Relaxed point defects in KHoTe2 (R-3m)

Each is one defect in a periodic cell, named by the atoms that it adds and removes. Nearby atoms may have rearranged, and its site needn't be the most stable one. Unless it was free, the lattice is the bulk crystal's, which may come from another functional.

One Te vacancy (Ho12K12Te23, charge +2), relaxed in r2SCAN+rVV10:
47
Lattice="-8.8701 2.5606 -8.0996 -2.2175 -8.962 -8.0996 -11.0876 1.2803 8.0996" pbc="T T T"
K -11.082 -6.395 -16.187
Ho -11.076 -3.548 -12.33
Te -6.706 -6.437 -10.442
Te -13.252 -2.586 -10.45
Te -8.928 -2.59 -10.44
K -17.747 -5.101 -8.114
K -4.45 -5.145 -8.101
K -6.682 -1.278 -8.097
K -11.061 -1.246 -8.085
K -13.376 -5.076 -8.039
K -8.806 -5.088 -8.03
Te -8.862 -7.693 -5.765
Te -11.093 -3.827 -5.765
Te -13.44 -0.078 -5.84
Te -20.017 -3.875 -5.656
Te -15.561 -3.848 -5.735
Te -6.623 -3.822 -5.734
Te -4.36 -7.722 -5.639
Te -8.87 0.089 -5.638
Ho -11.358 1.127 -4.235
Ho -6.395 1.144 -4.23
Ho -11.071 -6.393 -4.067
Ho -6.655 -6.394 -4.058
Ho -8.865 -2.562 -4.057
Ho -15.467 -6.397 -4.028
Ho -17.752 -2.566 -4.016
Ho -13.347 -2.609 -4.032
Ho -4.427 -2.556 -4
Ho -15.585 1.271 -4.032
Te -8.87 -5.12 -2.363
Te -11.076 -1.237 -2.374
Te -13.264 2.553 -2.376
Te -13.288 -5.125 -2.329
Te -15.539 -1.287 -2.328
Te -2.198 -1.266 -2.336
Te -6.646 -1.222 -2.35
Te -17.736 2.573 -2.327
K -6.716 -3.878 -0.053
K -13.261 0.03 -0.098
K -11.072 -3.856 -0.011
K -4.394 0.01 0.017
K -8.868 -0.081 0.063
Te -13.296 -2.424 2.261
Te -15.399 1.221 2.265
Te -11.074 1.289 2.33
Te -8.893 -2.587 2.366
Ho -11.059 -1.235 4.07

One interstitial Te atom (Ho12K12Te25, charge -2), loosely relaxed in r2SCAN+rVV10:
49
Lattice="-8.8701 2.5606 -8.0996 -2.2175 -8.962 -8.0996 -11.0876 1.2803 8.0996" pbc="T T T"
K -11.082 -6.395 -16.155
Ho -11.118 -3.979 -11.894
Te -6.629 -6.417 -10.405
Te -13.303 -2.478 -10.4
Te -8.871 -2.537 -10.408
Te -11.259 -6.5 -10.202
K -17.778 -5.107 -8.062
K -8.886 -5.129 -8.069
K -4.459 -5.149 -8.114
K -11.078 -1.272 -8.057
K -6.693 -1.285 -8.114
K -13.385 -5.036 -8.046
K -15.453 -1.245 -8.017
Te -15.563 -3.863 -5.75
Te -6.617 -3.82 -5.801
Te -4.433 -7.751 -5.696
Te -8.78 -7.639 -5.7
Te -11.004 -3.784 -5.7
Te -13.328 -0.012 -5.7
Te -8.929 0.038 -5.696
Te -20.049 -3.895 -5.647
Ho -4.26 -2.458 -4.28
Ho -15.488 -6.538 -4.206
Ho -6.576 -6.323 -4.055
Ho -17.862 -2.633 -4.053
Ho -13.301 -2.626 -4.075
Ho -8.763 -2.533 -4.056
Ho -15.579 1.317 -4.074
Ho -11.101 1.273 -4.021
Ho -10.914 -6.3 -3.791
Ho -6.785 1.323 -3.792
Te -15.649 -1.353 -2.466
Te -11.008 -1.378 -2.392
Te -13.352 2.678 -2.39
Te -13.323 -5.113 -2.307
Te -6.58 -1.321 -2.301
Te -17.743 2.542 -2.305
Te -8.688 -5.016 -2.23
Te -2.199 -1.271 -2.222
K -13.379 -0.043 -0.795
K -11.096 -3.876 0.036
K -4.422 0 0.042
K -8.831 -0.114 0.051
Te -13.219 0.051 2.159
Te -8.91 -2.588 2.347
Te -13.353 -3.134 2.424
Te -16.046 1.525 2.421
Te -10.496 1.618 2.417
Ho -11.189 -1.184 3.891

One interstitial Te atom (Ho12K12Te25, charge -1, atomic moments summing to 0.7 μB), loosely relaxed in r2SCAN+rVV10:
49
Lattice="-8.8701 2.5606 -8.0996 -2.2175 -8.962 -8.0996 -11.0876 1.2803 8.0996" pbc="T T T"
K -11.092 -6.403 -16.147
Ho -11.14 -3.947 -11.987
Te -6.674 -6.423 -10.426
Te -8.9 -2.559 -10.433
Te -13.299 -2.477 -10.418
Te -11.212 -6.474 -10.281
K -4.503 -5.167 -8.122
K -17.761 -5.128 -8.055
K -8.897 -5.128 -8.063
K -13.38 -5.018 -8.102
K -6.735 -1.319 -8.126
K -15.467 -1.254 -8.012
K -11.091 -1.294 -8.047
Te -6.622 -3.826 -5.765
Te -4.454 -7.744 -5.709
Te -8.803 -7.64 -5.683
Te -20.047 -3.897 -5.696
Te -15.557 -3.88 -5.745
Te -11.022 -3.805 -5.682
Te -13.335 -0.017 -5.71
Te -8.934 0.012 -5.71
Ho -4.284 -2.472 -4.189
Ho -15.495 -6.45 -4.075
Ho -17.87 -2.633 -4.082
Ho -13.309 -2.61 -4.071
Ho -15.571 1.303 -4.07
Ho -6.593 -6.345 -4.043
Ho -8.789 -2.542 -4.045
Ho -11.112 1.265 -4.022
Ho -6.773 1.286 -3.883
Ho -10.904 -6.298 -3.76
Te -15.679 -1.371 -2.48
Te -11.039 -1.359 -2.374
Te -13.349 2.634 -2.371
Te -13.317 -5.104 -2.286
Te -6.578 -1.319 -2.316
Te -17.738 2.54 -2.285
Te -8.704 -5.028 -2.212
Te -2.205 -1.272 -2.199
K -13.474 -0.111 -0.712
K -11.098 -3.863 0.042
K -8.807 -0.12 -0.007
K -4.446 0.003 0.052
Te -12.936 0.24 2.222
Te -10.416 1.655 2.33
Te -13.398 -2.987 2.371
Te -8.92 -2.571 2.351
Te -15.954 1.407 2.367
Ho -11.124 -1.22 4.007

One interstitial K atom (Ho12K13Te24, charge +1), relaxed in r2SCAN+rVV10:
49
Lattice="-8.8701 2.5606 -8.0996 -2.2175 -8.962 -8.0996 -11.0876 1.2803 8.0996" pbc="T T T"
Ho -11.105 -3.886 -12.135
Te -6.679 -6.407 -10.488
Te -8.883 -2.581 -10.485
Te -11.113 -6.416 -10.418
Te -13.308 -2.579 -10.432
K -4.438 -5.563 -8.182
K -7.035 -1.056 -8.182
K -17.752 -5.111 -8.109
K -13.286 -5.094 -8.093
K -8.858 -5.119 -8.135
K -15.529 -1.283 -8.093
K -11.122 -1.286 -8.112
Te -8.848 -7.649 -5.79
Te -20.001 -3.87 -5.778
Te -15.526 -3.863 -5.792
Te -11.049 -3.837 -5.791
Te -13.3 0.002 -5.783
Te -4.45 -7.738 -5.714
Te -6.677 -3.854 -5.723
Te -8.93 0.014 -5.718
Ho -15.492 -6.377 -4.052
Ho -11.028 -6.366 -4.062
Ho -17.778 -2.583 -4.127
Ho -13.279 -2.578 -4.125
Ho -15.525 1.312 -4.127
Ho -6.659 -6.412 -4.039
Ho -8.883 -2.558 -4.039
Ho -11.127 1.258 -4.017
Ho -6.703 1.284 -4.037
Ho -4.422 -2.554 -3.911
Te -15.53 -1.283 -2.547
Te -13.259 -5.109 -2.377
Te -11.09 -1.319 -2.351
Te -17.709 2.596 -2.381
Te -13.341 2.58 -2.354
Te -8.849 -5.107 -2.337
Te -6.666 -1.275 -2.333
Te -2.182 -1.257 -2.327
K -12.911 0.23 -0.052
K -13.294 -7.675 -0.006
K -11.084 -3.856 -0.003
K -8.833 -0.002 0.006
K -4.456 -0.028 -0.008
K -15.509 -1.275 0.554
Te -8.892 -2.551 2.309
Te -13.273 -2.589 2.388
Te -15.531 1.324 2.388
Te -11.03 1.313 2.386
Ho -11.054 -1.267 4.049

One interstitial Ho atom (Ho13K12Te24, charge +3), loosely relaxed in r2SCAN+rVV10:
49
Lattice="-8.8701 2.5606 -8.0996 -2.2175 -8.962 -8.0996 -11.0876 1.2803 8.0996" pbc="T T T"
Ho -11.142 -3.955 -12.165
Te -6.713 -6.496 -10.549
Te -13.313 -2.595 -10.475
Te -8.981 -2.565 -10.546
Te -11.141 -6.432 -10.431
K -4.474 -5.712 -8.293
K -7.181 -1.013 -8.292
K -8.896 -5.132 -8.182
K -13.302 -5.053 -8.073
K -17.717 -5.046 -8.127
K -15.54 -1.288 -8.086
K -11.182 -1.267 -8.096
Te -6.594 -3.806 -5.866
Te -4.46 -7.771 -5.753
Te -8.827 -7.677 -5.799
Te -19.979 -3.854 -5.78
Te -11.064 -3.808 -5.798
Te -8.959 0.021 -5.754
Te -15.534 -3.809 -5.7
Te -13.372 -0.04 -5.686
Ho -6.644 -6.455 -4.076
Ho -10.989 -6.346 -4.103
Ho -8.913 -2.527 -4.077
Ho -6.78 1.29 -4.066
Ho -15.416 -6.35 -4.049
Ho -17.824 -2.609 -4.048
Ho -13.254 -2.596 -4.046
Ho -11.147 1.245 -4.032
Ho -15.528 1.341 -4.048
Ho -4.404 -2.542 -3.764
Te -13.208 -5.137 -2.37
Te -8.795 -5.076 -2.418
Te -11.047 -1.329 -2.355
Te -6.688 -1.27 -2.376
Te -13.328 2.618 -2.355
Te -17.707 2.653 -2.371
Te -2.151 -1.242 -2.343
Te -15.532 -1.287 -2.135
K -12.785 0.301 -0.137
K -13.271 -7.659 0.005
K -11.011 -3.861 -0.027
K -4.469 -0.091 0.001
K -8.809 -0.029 0.026
Ho -15.503 -1.271 0.838
Te -13.341 -2.534 2.267
Te -15.518 1.237 2.266
Te -8.848 -2.587 2.398
Te -11.009 1.325 2.368
Ho -10.99 -1.216 4.05

One interstitial Ho atom (Ho13K12Te24, charge +2, atomic moments summing to 0.8 μB), loosely relaxed in r2SCAN+rVV10:
49
Lattice="-8.8701 2.5606 -8.0996 -2.2175 -8.962 -8.0996 -11.0876 1.2803 8.0996" pbc="T T T"
Ho -11.15 -3.924 -12.164
Te -6.71 -6.483 -10.535
Te -13.313 -2.595 -10.466
Te -8.97 -2.571 -10.533
Te -11.135 -6.427 -10.439
K -4.469 -5.688 -8.283
K -7.161 -1.018 -8.284
K -8.903 -5.139 -8.174
K -17.722 -5.038 -8.127
K -13.302 -5.05 -8.075
K -15.526 -1.282 -8.093
K -11.191 -1.258 -8.11
Te -6.654 -3.841 -5.872
Te -4.46 -7.769 -5.757
Te -8.825 -7.689 -5.79
Te -19.984 -3.856 -5.765
Te -11.072 -3.8 -5.789
Te -8.957 0.021 -5.756
Te -15.53 -3.813 -5.696
Te -13.363 -0.036 -5.681
Ho -15.443 -6.384 -4.052
Ho -6.632 -6.421 -4.081
Ho -10.99 -6.347 -4.106
Ho -8.872 -2.536 -4.082
Ho -6.759 1.269 -4.061
Ho -17.809 -2.601 -4.039
Ho -13.264 -2.591 -4.035
Ho -11.142 1.249 -4.028
Ho -15.529 1.328 -4.034
Ho -4.417 -2.555 -3.899
Te -13.217 -5.146 -2.378
Te -8.804 -5.085 -2.41
Te -11.038 -1.33 -2.358
Te -6.686 -1.27 -2.367
Te -17.717 2.648 -2.379
Te -13.324 2.627 -2.356
Te -2.16 -1.246 -2.331
Te -15.531 -1.289 -2.12
K -12.805 0.288 -0.139
K -13.274 -7.662 0.002
K -11.007 -3.868 -0.028
K -4.468 -0.103 -0.014
K -8.806 -0.03 0.023
Ho -15.504 -1.264 0.917
Te -13.275 -2.558 2.255
Te -15.509 1.31 2.252
Te -8.848 -2.582 2.403
Te -11.013 1.324 2.362
Ho -11.038 -1.223 4.045

Te in place of one K atom (Ho12K11Te25, charge +1), relaxed in r2SCAN+rVV10:
48
Lattice="-8.8701 2.5606 -8.0996 -2.2175 -8.962 -8.0996 -11.0876 1.2803 8.0996" pbc="T T T"
Ho -11.097 -3.881 -12.144
Te -11.078 -6.399 -10.395
Te -6.619 -6.357 -10.414
Te -13.316 -2.564 -10.418
Te -8.879 -2.568 -10.429
Te -8.868 1.335 -8.662
K -8.887 -5.154 -8.085
K -4.363 -5.209 -8.065
K -13.32 -5.133 -8.08
K -11.107 -1.29 -8.121
K -6.625 -1.33 -8.058
K -17.75 -5.077 -8.021
Te -19.985 -3.854 -5.75
Te -6.683 -3.898 -5.77
Te -15.513 -3.738 -5.784
Te -11.074 -3.748 -5.788
Te -13.269 0.01 -5.756
Te -4.437 -7.705 -5.717
Te -8.862 0.07 -5.671
Te -8.935 -7.718 -5.647
Ho -15.478 -6.22 -4.103
Ho -11.116 -6.227 -4.1
Ho -4.537 -2.668 -4.104
Ho -15.444 1.166 -4.077
Ho -6.656 -6.446 -4.011
Ho -17.781 -2.559 -4.046
Ho -8.858 -2.559 -4.016
Ho -13.291 -2.531 -4.014
Ho -11.094 1.331 -3.981
Ho -6.601 1.346 -4.011
Te -6.613 -1.253 -2.358
Te -13.292 -5.091 -2.347
Te -8.869 -5.092 -2.337
Te -15.523 -1.292 -2.31
Te -11.057 -1.269 -2.333
Te -2.256 -1.12 -2.336
Te -13.368 2.539 -2.29
Te -17.718 2.726 -2.345
K -11.117 -3.889 0.022
K -6.668 -3.776 -0.014
K -13.28 -0.023 0.036
K -8.873 -0.002 0.026
K -4.454 0.075 0.079
Te -13.308 -2.558 2.389
Te -8.887 -2.537 2.381
Te -15.461 1.256 2.432
Te -11.085 1.284 2.396
Ho -11.103 -1.326 4.062

Te in place of one K atom (Ho12K11Te25, charge +3), relaxed in r2SCAN+rVV10:
48
Lattice="-8.8701 2.5606 -8.0996 -2.2175 -8.962 -8.0996 -11.0876 1.2803 8.0996" pbc="T T T"
Ho -11.077 -3.834 -12.197
Te -11.082 -6.399 -10.513
Te -6.705 -6.36 -10.498
Te -13.324 -2.615 -10.523
Te -8.858 -2.623 -10.496
Te -2.221 -8.959 -8.103
K -13.29 -5.153 -8.1
K -8.926 -5.154 -8.11
K -17.623 -5.137 -8.073
K -4.465 -5.075 -8.102
K -11.132 -1.397 -8.131
K -15.522 -1.284 -8.101
K -6.625 -1.328 -8.1
Te -4.285 -7.79 -6.007
Te -20.107 -3.93 -6.018
Te -8.889 0.17 -5.999
Te -6.694 -3.868 -5.792
Te -13.304 0.003 -5.764
Te -8.915 -7.712 -5.698
Te -15.472 -3.854 -5.676
Te -11.141 -3.865 -5.692
Ho -8.89 -2.644 -4.051
Ho -4.538 -2.625 -4.095
Ho -13.289 -2.466 -4.059
Ho -15.441 1.255 -4.056
Ho -11.059 1.294 -4.082
Ho -6.643 1.28 -4.099
Ho -15.536 -6.408 -4.001
Ho -11.114 -6.419 -4.021
Ho -6.743 -6.374 -4.044
Ho -17.639 -2.5 -4.008
Te -11.041 -1.258 -2.408
Te -6.703 -1.273 -2.422
Te -13.26 2.59 -2.41
Te -8.873 -5.121 -2.34
Te -15.483 -1.256 -2.311
Te -13.286 -5.308 -2.092
Te -2.068 -1.196 -2.084
Te -17.885 2.662 -2.102
K -11.042 -3.728 0.028
K -13.25 0.033 0.007
K -8.888 0.028 -0.003
K -4.552 0.013 -0.032
Te -13.317 -2.5 2.392
Te -8.854 -2.512 2.418
Te -15.472 1.236 2.395
Te -11.095 1.277 2.412
Ho -11.098 -1.29 4.093

Te in place of one K atom (Ho12K11Te25, charge -1), relaxed in r2SCAN+rVV10:
48
Lattice="-8.8701 2.5606 -8.0996 -2.2175 -8.962 -8.0996 -11.0876 1.2803 8.0996" pbc="T T T"
Ho -11.229 -3.831 -12.034
Te -11.138 -6.421 -10.359
Te -6.682 -6.406 -10.441
Te -13.394 -2.514 -10.384
Te -8.911 -2.531 -10.442
K -4.427 -5.239 -8.119
Te -20.644 -5.094 -8.075
K -17.465 -5.136 -8.109
K -13.344 -5.093 -8.096
K -8.872 -5.087 -8.105
K -11.054 -1.155 -8.105
Te -8.882 -7.686 -5.809
Te -11.11 -3.788 -5.8
Te -6.664 -3.814 -5.781
Te -13.324 0.001 -5.774
Te -4.421 -7.724 -5.709
Te -15.559 -3.788 -5.739
Te -8.936 -0.046 -5.639
Te -20.066 -3.816 -5.501
Ho -15.552 -6.399 -4.069
Ho -11.143 -6.352 -4.13
Ho -6.666 -6.408 -4.098
Ho -15.533 1.266 -4.109
Ho -8.892 -2.583 -4.019
Ho -17.738 -2.533 -3.993
Ho -13.33 -2.544 -4.046
Ho -4.458 -2.534 -4.049
Ho -11.095 1.241 -4.012
Ho -6.716 1.234 -4.012
Te -17.84 2.556 -2.595
Te -13.363 -5.099 -2.471
Te -8.89 -5.167 -2.388
Te -2.216 -1.263 -2.387
Te -13.333 2.528 -2.382
Te -11.132 -1.345 -2.284
Te -6.661 -1.299 -2.301
Te -15.562 -1.247 -2.316
K -11.189 -4.123 -0.012
K -6.725 -3.82 0.014
K -13.361 -0.037 0.005
K -8.91 -0.039 0.004
K -4.337 0 -0.009
K -17.843 0.261 -0.003
Te -13.401 -2.624 2.321
Te -8.938 -2.592 2.322
Te -11.157 1.288 2.261
Te -15.573 1.292 2.358
Ho -11.215 -1.303 3.954

Te in place of one K atom (Ho12K11Te25, charge -3), relaxed in r2SCAN+rVV10:
48
Lattice="-8.8701 2.5606 -8.0996 -2.2175 -8.962 -8.0996 -11.0876 1.2803 8.0996" pbc="T T T"
Te -13.286 -5.157 -13.477
Ho -11.092 -3.838 -11.927
Te -6.525 -6.439 -10.416
Te -8.83 -2.438 -10.413
Te -13.276 -2.436 -10.324
Te -11.084 -6.407 -10.19
K -4.184 -5.562 -8.101
K -18.28 -5.104 -8.107
K -8.74 -5.055 -8.119
K -13.369 -5.015 -8.103
K -10.838 -0.816 -8.096
Te -8.709 -7.696 -5.871
Te -15.646 -3.808 -5.876
Te -11.014 -3.698 -5.881
Te -6.621 -3.83 -5.772
Te -13.249 0.038 -5.754
Te -20.049 -3.892 -5.437
Te -8.891 0.036 -5.402
Ho -15.525 -6.399 -4.27
Ho -11.044 -6.374 -4.312
Ho -13.338 -2.551 -4.131
Ho -4.404 -2.545 -4.089
Ho -15.537 1.246 -4.119
Ho -6.646 -6.373 -3.972
Ho -17.77 -2.582 -4.013
Ho -8.835 -2.569 -3.983
Ho -11.132 1.253 -3.791
Ho -6.651 1.275 -3.839
Te -13.284 -5.153 -2.725
Te -2.129 -1.233 -2.663
Te -8.931 -5.154 -2.347
Te -15.55 -1.302 -2.33
Te -11.157 -1.426 -2.231
Te -6.532 -1.315 -2.233
Te -13.468 2.565 -2.224
Te -13.331 -7.623 -0.003
K -11.353 -4.317 -0.011
K -6.655 -3.839 -0.001
K -13.431 -0.081 0.014
K -8.805 -0.114 0.001
K -3.888 -0.012 0.009
K -17.973 0.405 -0.004
Te -11.089 1.275 2.087
Te -8.901 -2.686 2.227
Te -13.346 -2.692 2.315
Te -15.65 1.309 2.31
Ho -11.086 -1.286 3.832
Te -8.897 0.037 5.396

Te in place of one K atom (Ho12K11Te25, charge +2, atomic moments summing to 0.7 μB), relaxed in r2SCAN+rVV10:
48
Lattice="-8.8701 2.5606 -8.0996 -2.2175 -8.962 -8.0996 -11.0876 1.2803 8.0996" pbc="T T T"
Ho -11.146 -3.813 -12.143
Te -11.088 -6.391 -10.468
Te -6.684 -6.382 -10.5
Te -8.847 -2.625 -10.507
Te -13.335 -2.545 -10.445
K -17.736 -5.116 -8.082
K -13.306 -5.142 -8.096
K -8.891 -5.145 -8.112
K -4.435 -5.139 -8.086
K -11.095 -1.381 -8.111
Te -20.19 -3.902 -5.984
Te -8.934 0.22 -5.952
Te -8.853 -7.71 -5.766
Te -4.477 -7.662 -5.76
Te -6.683 -3.829 -5.779
Te -13.287 -0.01 -5.766
Te -15.475 -3.875 -5.693
Te -11.125 -3.871 -5.7
Ho -11.048 -6.471 -4.071
Ho -4.531 -2.594 -4.077
Ho -13.288 -2.476 -4.068
Ho -15.477 1.266 -4.067
Ho -6.672 1.301 -4.09
Ho -15.511 -6.433 -4.014
Ho -6.701 -6.386 -4.035
Ho -8.889 -2.626 -4.045
Ho -17.644 -2.529 -4.024
Ho -11.121 1.345 -4.031
Te -11.058 -1.253 -2.397
Te -6.698 -1.252 -2.403
Te -8.888 -5.105 -2.343
Te -15.493 -1.294 -2.324
Te -17.698 2.537 -2.343
Te -13.322 2.588 -2.34
Te -13.242 -5.371 -2.13
Te -1.994 -1.23 -2.126
Te -13.311 -7.672 -0.009
K -6.653 -3.844 -0.002
K -11.077 -3.744 0.009
K -17.744 0.018 -0.015
K -13.286 0.025 0.01
K -8.871 0.016 -0.006
K -4.439 -0.003 -0.025
Te -8.84 -2.581 2.342
Te -13.329 -2.499 2.403
Te -15.495 1.257 2.394
Te -11.087 1.267 2.369
Ho -11.029 -1.312 4.039

Te in place of one Ho atom (Ho11K12Te25, charge -3), relaxed in r2SCAN+rVV10:
48
Lattice="-8.8701 2.5606 -8.0996 -2.2175 -8.962 -8.0996 -11.0876 1.2803 8.0996" pbc="T T T"
Ho -11.032 -3.8 -12.123
Te -8.856 -2.474 -10.477
Te -11.091 -6.382 -10.416
Te -13.193 -2.529 -10.38
Te -6.791 -6.315 -10.349
K -17.696 -5.109 -8.101
K -4.453 -5.116 -8.052
K -15.434 -1.266 -8.068
K -11.017 -1.165 -8.085
K -13.192 -5.152 -7.951
K -8.973 -5.132 -7.959
K -6.691 -1.422 -8.02
Te -8.458 -7.757 -5.78
Te -19.95 -3.846 -5.755
Te -11.034 -3.607 -5.784
Te -4.366 -7.662 -5.707
Te -6.597 -3.858 -5.684
Te -15.554 -3.806 -5.727
Te -13.304 0.004 -5.689
Te -8.856 0.028 -5.702
Te -11.491 -7.388 -5.464
Ho -17.803 -2.507 -4.059
Ho -13.258 -2.639 -4.047
Ho -8.883 -2.635 -4.005
Ho -4.351 -2.543 -4.04
Ho -11.082 1.293 -4.033
Ho -6.673 1.281 -4.014
Ho -15.558 1.367 -4
Ho -6.62 -6.369 -3.896
Ho -15.617 -6.242 -3.85
Te -15.58 -1.325 -2.427
Te -13.389 -5.08 -2.285
Te -8.758 -5.079 -2.27
Te -11.08 -1.273 -2.314
Te -6.571 -1.275 -2.339
Te -2.134 -1.243 -2.345
Te -13.24 2.544 -2.261
Te -17.636 2.356 -2.091
K -13.551 -0.216 -0.22
K -11.076 -3.891 -0.055
K -8.785 -0.095 -0.115
K -13.216 -7.661 -0.031
K -4.276 -0.053 -0.028
Te -12.008 1.255 2.11
Te -8.841 -2.576 2.297
Te -13.24 -2.553 2.371
Te -15.615 1.296 2.392
Ho -10.837 -0.903 3.917

Te in place of one Ho atom (Ho11K12Te25, charge -2, atomic moments summing to 0.6 μB), relaxed in r2SCAN+rVV10:
48
Lattice="-8.8701 2.5606 -8.0996 -2.2175 -8.962 -8.0996 -11.0876 1.2803 8.0996" pbc="T T T"
Ho -11.048 -3.802 -12.142
Te -8.856 -2.478 -10.487
Te -11.09 -6.373 -10.413
Te -6.762 -6.334 -10.381
Te -13.204 -2.505 -10.404
K -17.708 -5.085 -8.11
K -4.451 -5.119 -8.066
K -15.463 -1.257 -8.103
K -11.026 -1.182 -8.086
K -8.916 -5.066 -8.02
K -13.259 -5.043 -8.045
K -6.67 -1.429 -7.996
Te -8.506 -7.758 -5.823
Te -19.958 -3.84 -5.758
Te -11.057 -3.686 -5.803
Te -4.4 -7.665 -5.714
Te -6.602 -3.854 -5.691
Te -15.552 -3.802 -5.74
Te -13.296 0 -5.708
Te -8.858 0.023 -5.717
Te -11.393 -7.457 -4.922
Ho -13.247 -2.639 -4.052
Ho -17.785 -2.528 -4.066
Ho -8.899 -2.639 -4.021
Ho -4.377 -2.521 -4.041
Ho -15.546 1.311 -4.037
Ho -11.081 1.288 -4.034
Ho -6.676 1.28 -4.029
Ho -6.622 -6.352 -3.905
Ho -15.591 -6.257 -3.902
Te -15.567 -1.318 -2.417
Te -2.136 -1.241 -2.37
Te -13.394 -5.083 -2.305
Te -8.787 -5.093 -2.305
Te -11.072 -1.265 -2.314
Te -6.615 -1.255 -2.336
Te -13.27 2.546 -2.295
Te -17.649 2.317 -2.092
K -13.516 -0.17 -0.185
K -11.083 -3.888 -0.071
K -4.292 -0.064 -0.058
K -13.249 -7.654 -0.02
K -8.851 0.029 0.02
Te -11.752 1.273 2.086
Te -8.848 -2.585 2.279
Te -13.258 -2.546 2.359
Te -15.562 1.311 2.369
Ho -10.905 -1.068 3.951

K in place of one Te atom (Ho12K13Te23, charge +1), loosely relaxed in r2SCAN+rVV10:
48
Lattice="-8.8701 2.5606 -8.0996 -2.2175 -8.962 -8.0996 -11.0876 1.2803 8.0996" pbc="T T T"
Ho -11.085 -3.736 -12.418
Te -13.221 -2.639 -10.482
Te -6.748 -6.431 -10.427
Te -8.973 -2.632 -10.438
K -11.149 -5.886 -9.46
K -17.743 -5.125 -8.136
K -11.106 -1.27 -8.122
K -13.685 -4.96 -7.897
K -8.545 -4.983 -7.903
Te -8.866 -0.058 -5.851
Te -8.876 -7.685 -5.793
Te -4.448 -7.685 -5.832
Te -11.102 -3.868 -5.834
Te -19.93 -3.839 -5.811
Te -13.326 -0.022 -5.787
Te -15.626 -3.793 -5.656
Te -6.546 -3.791 -5.699
Ho -11.068 1.237 -4.205
Ho -6.687 1.257 -4.165
Ho -11.08 -6.399 -4.079
Ho -6.63 -6.411 -4.085
Ho -8.866 -2.57 -4.084
Ho -15.516 1.276 -4.05
Ho -15.542 -6.396 -4.033
Ho -17.803 -2.572 -3.978
Ho -13.308 -2.564 -4.044
Ho -4.398 -2.523 -4.004
Te -13.295 -5.121 -2.366
Te -8.846 -5.133 -2.387
Te -11.054 -1.256 -2.396
Te -6.66 -1.256 -2.376
Te -17.726 2.56 -2.368
Te -13.205 2.563 -2.395
Te -15.516 -1.27 -2.338
Te -2.189 -1.266 -2.337
K -13.273 0.049 -0.067
K -13.271 -7.68 -0.021
K -11.054 -3.854 -0.044
K -6.671 -3.86 -0.029
K -15.509 -3.841 -0.043
K -17.732 0.006 -0.035
K -4.441 -0.019 -0.015
K -8.866 -0.207 0.053
Te -13.274 -2.477 2.259
Te -15.511 1.294 2.328
Te -11.078 1.296 2.318
Te -8.876 -2.609 2.395
Ho -11.073 -1.271 4.05

K in place of one Te atom (Ho12K13Te23, charge +3), relaxed in r2SCAN+rVV10:
48
Lattice="-8.8701 2.5606 -8.0996 -2.2175 -8.962 -8.0996 -11.0876 1.2803 8.0996" pbc="T T T"
Ho -11.066 -3.396 -12.463
K -11.13 -6.39 -10.576
Te -13.206 -2.625 -10.463
Te -6.759 -6.47 -10.426
Te -8.987 -2.621 -10.429
K -4.443 -5.156 -8.1
K -22.151 -5.107 -8.094
K -17.745 -5.096 -8.123
K -6.687 -1.27 -8.099
K -11.061 -1.239 -8.073
K -13.513 -4.992 -7.92
K -8.684 -5.019 -7.911
Te -13.563 -0.149 -5.918
Te -8.856 -7.702 -5.771
Te -11.096 -3.82 -5.773
Te -15.621 -3.841 -5.679
Te -6.566 -3.791 -5.702
Te -4.323 -7.738 -5.616
Te -20.044 -3.891 -5.61
Te -8.863 0.121 -5.619
Ho -11.49 1.042 -4.387
Ho -6.267 1.079 -4.348
Ho -11.063 -6.39 -4.077
Ho -6.647 -6.388 -4.07
Ho -8.856 -2.565 -4.069
Ho -15.447 -6.4 -4.01
Ho -17.779 -2.581 -3.951
Ho -13.368 -2.626 -4.023
Ho -4.398 -2.54 -3.967
Ho -15.608 1.258 -4.023
Te -8.869 -5.124 -2.382
Te -11.051 -1.195 -2.413
Te -6.657 -1.171 -2.362
Te -13.204 2.549 -2.416
Te -13.276 -5.123 -2.322
Te -15.541 -1.291 -2.307
Te -2.185 -1.26 -2.311
Te -17.726 2.581 -2.321
K -13.213 0.058 -0.177
K -6.768 -3.908 -0.104
K -11.063 -3.865 -0.023
K -4.386 0.006 0.028
K -8.86 -0.241 0.172
Te -13.28 -2.302 2.194
Te -15.293 1.176 2.203
Te -11.056 1.298 2.326
Te -8.919 -2.642 2.418
Ho -11.049 -1.214 4.089

K in place of one Te atom (Ho12K13Te23, charge +2, atomic moments summing to 0.5 μB), relaxed in r2SCAN+rVV10:
48
Lattice="-8.8701 2.5606 -8.0996 -2.2175 -8.962 -8.0996 -11.0876 1.2803 8.0996" pbc="T T T"
Ho -11.079 -3.559 -12.494
Te -13.198 -2.653 -10.478
Te -6.778 -6.443 -10.418
Te -9.006 -2.65 -10.437
K -11.153 -5.762 -9.64
K -17.751 -5.123 -8.125
K -11.098 -1.25 -8.106
K -13.693 -4.962 -7.873
K -8.536 -4.986 -7.87
Te -8.865 -7.694 -5.792
Te -4.391 -7.71 -5.756
Te -11.103 -3.87 -5.84
Te -13.391 -0.064 -5.825
Te -8.862 -0.027 -5.802
Te -19.977 -3.862 -5.735
Te -6.531 -3.791 -5.682
Te -15.639 -3.798 -5.647
Ho -11.199 1.142 -4.261
Ho -6.563 1.17 -4.214
Ho -11.07 -6.397 -4.082
Ho -6.628 -6.411 -4.079
Ho -8.862 -2.578 -4.083
Ho -15.527 -6.393 -4.021
Ho -17.802 -2.569 -3.963
Ho -13.323 -2.585 -4.041
Ho -4.397 -2.517 -3.98
Ho -15.533 1.267 -4.043
Te -13.291 -5.122 -2.359
Te -8.846 -5.137 -2.385
Te -11.055 -1.255 -2.391
Te -6.661 -1.255 -2.354
Te -17.72 2.559 -2.358
Te -13.182 2.555 -2.392
Te -15.523 -1.279 -2.334
Te -2.177 -1.26 -2.332
K -13.275 0.061 -0.105
K -13.266 -7.678 -0.018
K -15.515 -3.851 -0.039
K -11.05 -3.862 -0.038
K -6.693 -3.879 -0.041
K -17.741 -0.001 -0.03
K -4.416 -0.018 0.001
K -8.864 -0.222 0.083
Te -13.285 -2.379 2.215
Te -15.457 1.252 2.298
Te -11.085 1.294 2.316
Te -8.88 -2.615 2.405
Ho -11.058 -1.249 4.06
